Relaxed surfaces of Zr6N5 (P4/mmm)

Miller indices refer to the conventional cell with roughly a = 4.6 Å, c = 13.8 Å. A slab's termination, or an adsorbate's site, needn't be the most stable one. Unless it was free, the lattice is the bulk crystal's, which may come from another functional.

A (001) slab (10 N and 12 Zr atoms), relaxed in r2SCAN with the first 7 atoms held:
22
Lattice="4.5788 0 0 0 4.5788 0 0 0 26.5468" pbc="T T F"
Zr 2.289 0 12.096
Zr 0 2.289 12.096
N 2.289 2.289 12.124
Zr 0 0 14.406
N 2.289 0 14.406
N 0 2.289 14.406
Zr 2.289 2.289 14.406
N 0 0 7.505
N 2.289 2.289 7.478
Zr 2.289 0 7.621
Zr 0 2.289 7.621
N 2.289 0 9.733
N 0 2.289 9.733
Zr 0 0 9.814
Zr 2.289 2.289 9.882
Zr 2.289 0 16.705
Zr 0 2.289 16.705
N 2.289 2.289 16.718
Zr 2.289 2.289 18.879
Zr 0 0 19.012
N 2.289 0 19.111
N 0 2.289 19.111

A (001) slab (10 N and 12 Zr atoms), relaxed in r2SCAN with the first 7 atoms held:
22
Lattice="4.5788 0 0 0 4.5788 0 0 0 26.5891" pbc="T T F"
Zr 0 0 12.142
N 2.289 0 12.139
N 0 2.289 12.139
Zr 2.289 2.289 12.249
Zr 2.289 0 14.471
Zr 0 2.289 14.471
N 2.289 2.289 14.498
N 2.289 0 7.534
N 0 2.289 7.534
Zr 0 0 7.7
Zr 2.289 2.289 7.703
N 0 0 9.871
Zr 2.289 0 9.91
Zr 0 2.289 9.91
N 2.289 2.289 9.875
Zr 0 0 16.731
Zr 2.289 2.289 16.726
N 2.289 0 16.755
N 0 2.289 16.755
Zr 2.289 0 18.924
Zr 0 2.289 18.924
N 2.289 2.289 19.135

A (201) slab (50 N and 60 Zr atoms), relaxed in r2SCAN with the first 41 atoms held:
110
Lattice="4.5788 0 0 0 27.9993 0 0 0 26.2934" pbc="T T F"
N 0 13.251 11.259
Zr 2.289 13.251 11.259
Zr 0 27.251 11.259
N 2.289 27.251 11.259
Zr 2.289 1.529 11.636
Zr 0 15.529 11.636
N 2.289 15.502 11.632
Zr 0 3.827 12.017
N 2.289 3.83 12.018
Zr 2.289 17.721 12
N 0 17.83 12.018
N 0 6.064 12.388
Zr 2.289 6.064 12.388
Zr 0 20.063 12.388
N 2.289 20.063 12.388
Zr 0 8.301 12.759
N 2.289 8.298 12.758
N 0 22.297 12.758
Zr 2.289 22.406 12.776
Zr 2.289 10.598 13.14
Zr 0 24.598 13.14
N 2.289 24.625 13.144
Zr 0 12.876 13.517
N 2.289 12.876 13.517
N 0 26.876 13.517
Zr 2.289 26.876 13.517
N 2.289 1.128 13.89
Zr 0 1.155 13.895
Zr 2.289 15.154 13.895
Zr 2.289 3.347 14.258
N 0 3.456 14.276
Zr 0 17.452 14.276
N 2.289 17.455 14.276
Zr 0 5.689 14.647
N 2.289 5.689 14.647
N 0 19.689 14.647
Zr 2.289 19.689 14.647
N 0 7.923 15.017
Zr 2.289 8.032 15.035
Zr 0 21.926 15.017
N 2.289 21.923 15.017
N 2.289 4.762 7.525
Zr 0 4.773 7.617
N 0 6.871 7.876
N 2.289 21.064 7.878
Zr 2.289 6.891 8.049
Zr 0 21.113 7.965
N 2.289 9.163 8.186
N 0 23.161 8.213
Zr 0 9.024 8.374
Zr 2.289 23.207 8.437
N 2.289 25.439 8.497
Zr 2.289 11.372 8.745
Zr 0 25.423 8.657
N 2.289 13.649 8.888
N 0 27.636 8.877
Zr 0 13.61 9.12
Zr 2.289 27.589 9.114
Zr 0 1.783 9.304
N 2.289 1.845 9.303
Zr 2.289 15.842 9.471
Zr 2.289 3.998 9.65
N 0 4.173 9.678
N 2.289 18.124 9.728
Zr 0 18.139 9.863
Zr 2.289 20.341 10
N 2.289 6.437 10.15
N 0 20.417 10.065
Zr 0 6.452 10.165
N 0 8.692 10.532
Zr 2.289 8.8 10.546
Zr 0 22.694 10.535
N 2.289 22.673 10.528
Zr 0 11 10.902
N 2.289 11.006 10.905
Zr 2.289 25.017 10.906
Zr 0 10.231 15.364
N 2.289 10.258 15.366
Zr 2.289 24.208 15.39
N 0 12.525 15.72
Zr 2.289 12.521 15.723
N 2.289 26.448 15.75
Zr 0 26.457 15.768
Zr 2.289 0.69 16.116
Zr 0 14.85 16.239
N 2.289 14.807 16.242
Zr 2.289 17.112 16.433
N 2.289 3.08 16.637
N 0 17.119 16.579
Zr 0 3.17 16.659
Zr 2.289 5.431 16.795
Zr 0 19.34 16.81
N 0 5.382 16.914
N 2.289 19.31 16.961
Zr 0 7.558 17.163
Zr 2.289 21.615 17.169
N 2.289 7.59 17.361
N 0 21.538 17.366
Zr 2.289 9.897 17.518
Zr 0 23.8 17.65
Zr 0 12.112 17.836
N 2.289 23.758 17.772
Zr 2.289 26.021 17.896
N 2.289 12.025 18.127
N 0 25.963 18.115
Zr 2.289 14.069 18.324
Zr 0 0.152 18.413
N 2.289 0.205 18.533
Zr 2.289 2.269 18.637
N 0 2.341 18.695
